Relaxed structures: C2/m In2Ge2O7(010) on C2/c BiVO4(11-1)

2 cells of In2Ge2O7(010) on 2 of BiVO4(11-1), with [100] along [112]; the film is strained by +4.9% and −4.5% in the plane and +0.6% along its normal. The learned potential PET-MAD placed the film on the substrate, for up to three pairs of terminations. DFT then relaxed up to 6 Å on each side of the interface, with the rest of the substrate held and the rest of the film rigid, and the same atoms of each slab alone.

The interface (16 Bi, 20 Ge, 20 In, 134 O and 16 V atoms), relaxed in r2SCAN+rVV10:
206
Lattice="-2.5597 6.3216 0 -7.6757 -6.3216 0 0 0 53.76" pbc="T T F"
O -6.826 -1.869 6.994
O -4.268 4.453 6.994
Bi -5.151 0.012 7.215
Bi -0.034 0.012 7.215
O -8.305 -4.153 7.397
O -5.747 2.168 7.397
O -8.403 1.114 7.852
O -3.285 1.114 7.852
V -7.784 -2.681 8.063
V -5.226 3.641 8.063
O -9.211 -1.641 8.35
O -4.093 -1.641 8.35
O -6.238 -0.081 9.065
O -1.121 -0.081 9.065
V -7.649 0.969 9.352
V -2.532 0.969 9.352
O -6.971 -2.909 9.607
O -4.413 3.413 9.607
O -6.981 2.368 10.121
O -1.863 2.368 10.121
O -8.834 0.374 10.383
O -3.716 0.374 10.383
Bi -5.156 -1.753 10.454
Bi -2.598 4.568 10.454
Bi -7.694 -4.308 11.686
Bi -5.136 2.014 11.686
O -6.428 -0.1 11.824
O -1.31 -0.1 11.824
O -8.396 -2.045 12.038
O -3.278 -2.045 12.038
O -5.837 -2.995 12.457
O -3.279 3.327 12.457
V -7.673 -0.691 12.836
V -2.555 -0.69 12.836
O -8.944 0.441 13.115
O -3.826 0.441 13.115
O -6.403 1.874 13.717
O -1.285 1.874 13.717
V -5.114 -3.316 13.996
V -2.556 3.005 13.996
O -6.95 -1.012 14.374
O -1.832 -1.012 14.374
O -4.391 -1.962 14.794
O -1.833 4.359 14.794
O -6.385 -3.871 15.02
O -3.827 2.45 15.02
Bi -7.673 -5.975 15.171
Bi -5.115 0.347 15.171
Bi -7.674 -2.288 16.335
Bi -5.116 4.034 16.335
O -6.404 1.93 16.485
O -1.286 1.93 16.485
O -8.398 0.021 16.712
O -3.28 0.021 16.712
O -5.839 -0.929 17.132
O -3.281 5.393 17.132
V -7.674 1.375 17.51
V -2.557 1.375 17.51
O -6.386 -3.815 17.789
O -3.828 2.506 17.789
O -8.962 -2.382 18.391
O -3.845 -2.382 18.391
V -5.116 -1.251 18.67
V -2.558 5.071 18.67
O -6.951 1.054 19.049
O -1.834 1.054 19.049
O -9.516 0.104 19.438
O -4.389 0.095 19.422
O -6.401 -1.771 19.74
O -3.805 4.526 19.713
Bi -7.682 -3.843 19.832
Bi -5.074 2.418 19.854
Bi -7.689 -0.233 20.954
Bi -2.502 -0.154 21.041
O -8.861 -2.29 21.124
O -3.185 2.094 21.211
O -3.82 -2.342 21.304
O -5.896 -4.129 21.432
O -5.849 1.038 21.652
O -0.663 1.026 21.946
V -2.493 3.439 22.134
V -5.16 -2.828 22.243
O -3.755 4.636 22.495
O -6.353 -1.592 22.572
O -3.812 -0.216 23.105
V -5.139 0.845 23.216
O -8.905 -0.326 23.287
V -7.669 -5.565 23.512
O -1.813 3.013 23.528
O -4.459 2.303 23.623
O -4.528 -3.248 23.803
O -6.971 -4.232 24.295
Bi -4.997 4.3 24.297
O -6.37 0.509 24.431
Bi -7.412 -1.399 24.637
O -1.172 0.042 24.618
In -5.277 -4.149 25.63
O -5.361 -1.693 25.934
O -3.943 3.404 25.96
O -8.154 0.105 26.201
O -1.331 2.65 26.222
In -1.973 0.735 26.416
O -4.249 0.931 26.995
Ge -4.599 -0.842 27.24
O -2.832 -1.049 27.295
O -6.496 2.538 27.283
Ge -4.747 2.65 27.255
O -6.543 -3.948 27.473
O -2.913 6.003 27.576
Ge -8.203 -3.463 27.73
Ge -8.867 -0.264 27.75
O -8.197 -1.822 28.298
O -5.174 -1.359 28.818
O -1.423 1.79 28.807
O -4.228 3.221 28.848
In -5.183 -3.675 29.093
In -1.616 -0.937 29.127
O -8.151 0.51 29.137
In -6.656 -0.633 30.154
In -2.757 2.481 30.208
O -6.63 -2.945 30.449
O -2.847 0.158 30.394
O -6.356 1.711 30.366
O -2.685 4.776 30.457
O -7.225 -5.397 31.853
Ge -7.396 -3.666 31.86
O -3.388 -2.237 31.853
O -7.863 -0.961 31.861
Ge -9.6 -0.804 31.859
Ge -3.558 -0.505 31.86
O -5.295 -0.339 31.861
O -4.026 2.2 31.861
Ge -5.763 2.357 31.859
O -1.457 2.822 31.861
O -6.706 -2.976 33.314
O -2.869 0.185 33.314
O -6.454 1.67 33.313
O -2.616 4.83 33.313
In -6.579 -0.653 33.537
In -2.741 2.508 33.537
In -5.299 -3.813 34.614
In -1.461 -0.653 34.614
O -5.174 -1.493 34.836
O -7.987 0.187 34.835
O -1.336 1.667 34.836
O -4.149 3.347 34.835
O -6.584 -4.122 36.291
Ge -8.321 -3.965 36.289
O -8.505 -2.237 36.282
O -2.746 -0.961 36.291
Ge -4.483 -0.804 36.289
Ge -8.676 -0.505 36.29
O -4.667 0.924 36.282
Ge -4.838 2.656 36.29
O -6.575 2.822 36.29
O -2.737 5.983 36.29
O -5.174 -1.491 37.742
O -7.986 0.185 37.744
O -1.336 1.67 37.742
O -4.148 3.346 37.744
In -5.299 -3.813 37.967
In -1.461 -0.653 37.967
In -6.579 -0.653 39.043
In -2.741 2.508 39.043
O -6.707 -2.974 39.265
O -2.869 0.187 39.265
O -6.454 1.667 39.265
O -2.616 4.828 39.265
O -7.225 -5.397 40.712
Ge -7.396 -3.666 40.719
O -3.388 -2.237 40.712
O -7.863 -0.961 40.72
Ge -9.6 -0.804 40.719
Ge -3.558 -0.505 40.719
O -5.295 -0.339 40.72
O -4.026 2.2 40.72
Ge -5.763 2.357 40.719
O -1.457 2.822 40.72
O -6.671 -2.949 42.14
O -2.833 0.212 42.14
O -6.491 1.643 42.141
O -2.653 4.804 42.141
In -6.579 -0.653 42.417
In -2.741 2.508 42.417
In -5.298 -3.809 43.442
In -1.46 -0.648 43.442
O -5.288 -1.439 43.858
O -7.865 0.128 43.863
O -1.45 1.722 43.858
O -4.027 3.289 43.863
O -6.686 -4.015 45.021
O -2.848 -0.854 45.021
O -6.468 2.714 45.021
O -2.631 5.874 45.021
Ge -8.418 -3.97 45.348
Ge -4.58 -0.809 45.348
Ge -8.573 -0.506 45.348
Ge -4.735 2.654 45.348
O -8.504 -2.239 45.758
O -4.667 0.922 45.758
In -5.297 -3.817 46.555
In -1.459 -0.657 46.555
O -5.061 -1.764 46.758
O -8.091 0.45 46.757
O -1.223 1.397 46.758
O -4.253 3.611 46.757

The strained slab of C2/m In2Ge2O7(010) alone (20 Ge, 20 In and 70 O atoms), relaxed in r2SCAN+rVV10:
110
Lattice="-2.5597 6.3216 0 -7.6757 -6.3216 0 0 0 34.56" pbc="T T F"
O -8.574 -3.894 6.815
O -8.279 0.647 6.941
In -5.523 -3.672 6.984
O -5.399 -1.638 6.965
O -3.892 2.03 7.2
In -2.136 0.961 7.545
Ge -8.284 -3.243 8.417
O -2.964 -0.746 8.368
O -6.537 2.881 8.405
Ge -4.717 -1.017 8.458
O -0.411 -0.216 8.498
Ge -8.894 0.029 8.478
O -8.117 -1.564 8.609
Ge -4.943 2.187 8.55
O -6.688 -3.877 8.72
O -5.413 0.538 8.979
O -1.719 2.146 9.425
O -4.313 3.154 9.916
O -5.074 -1.655 10.064
In -1.609 -1.029 10.064
O -8.21 0.455 10.061
In -5.268 -3.756 10.27
In -6.624 -0.591 11.1
In -2.729 2.481 11.212
O -6.808 -2.939 11.413
O -2.754 0.164 11.402
O -6.418 1.641 11.439
O -2.659 4.766 11.427
O -7.22 -5.402 12.853
Ge -7.391 -3.67 12.86
O -3.382 -2.241 12.853
O -7.858 -0.965 12.861
Ge -9.595 -0.808 12.859
Ge -3.553 -0.509 12.86
O -5.29 -0.343 12.86
O -4.02 2.196 12.861
Ge -5.757 2.353 12.859
O -1.452 2.818 12.86
O -6.701 -2.98 14.314
O -2.863 0.181 14.314
O -6.449 1.665 14.313
O -2.611 4.826 14.313
In -6.574 -0.657 14.537
In -2.736 2.504 14.537
In -5.294 -3.817 15.613
In -1.456 -0.657 15.613
O -5.169 -1.497 15.835
O -7.982 0.183 15.835
O -1.331 1.663 15.835
O -4.144 3.343 15.835
O -6.578 -4.126 17.29
Ge -8.315 -3.969 17.289
O -8.5 -2.241 17.282
O -2.741 -0.965 17.29
Ge -4.477 -0.808 17.289
Ge -8.671 -0.509 17.289
O -4.662 0.92 17.282
Ge -4.833 2.652 17.289
O -6.569 2.818 17.29
O -2.732 5.979 17.29
O -5.169 -1.495 18.742
O -7.981 0.181 18.744
O -1.331 1.665 18.742
O -4.143 3.342 18.744
In -5.294 -3.817 18.967
In -1.456 -0.657 18.967
In -6.574 -0.657 20.043
In -2.736 2.504 20.043
O -6.702 -2.978 20.265
O -2.864 0.183 20.265
O -6.448 1.663 20.265
O -2.611 4.824 20.265
O -7.22 -5.402 21.712
Ge -7.391 -3.67 21.719
O -3.382 -2.241 21.712
O -7.858 -0.965 21.72
Ge -9.595 -0.808 21.718
Ge -3.553 -0.509 21.719
O -5.29 -0.343 21.72
O -4.02 2.196 21.72
Ge -5.757 2.353 21.718
O -1.452 2.818 21.72
O -6.665 -2.953 23.14
O -2.827 0.208 23.14
O -6.485 1.639 23.14
O -2.648 4.8 23.14
In -6.574 -0.657 23.417
In -2.736 2.504 23.417
In -5.292 -3.813 24.442
In -1.454 -0.652 24.442
O -5.283 -1.443 24.858
O -7.86 0.124 24.863
O -1.445 1.718 24.858
O -4.022 3.285 24.863
O -6.681 -4.019 26.021
O -2.843 -0.859 26.021
O -6.463 2.709 26.021
O -2.625 5.87 26.021
Ge -8.413 -3.974 26.348
Ge -4.575 -0.814 26.348
Ge -8.568 -0.51 26.348
Ge -4.73 2.65 26.348
O -8.499 -2.243 26.757
O -4.661 0.918 26.757
In -5.292 -3.821 27.554
In -1.454 -0.661 27.554
O -5.055 -1.768 27.758
O -8.086 0.446 27.757
O -1.218 1.393 27.758
O -4.248 3.606 27.757
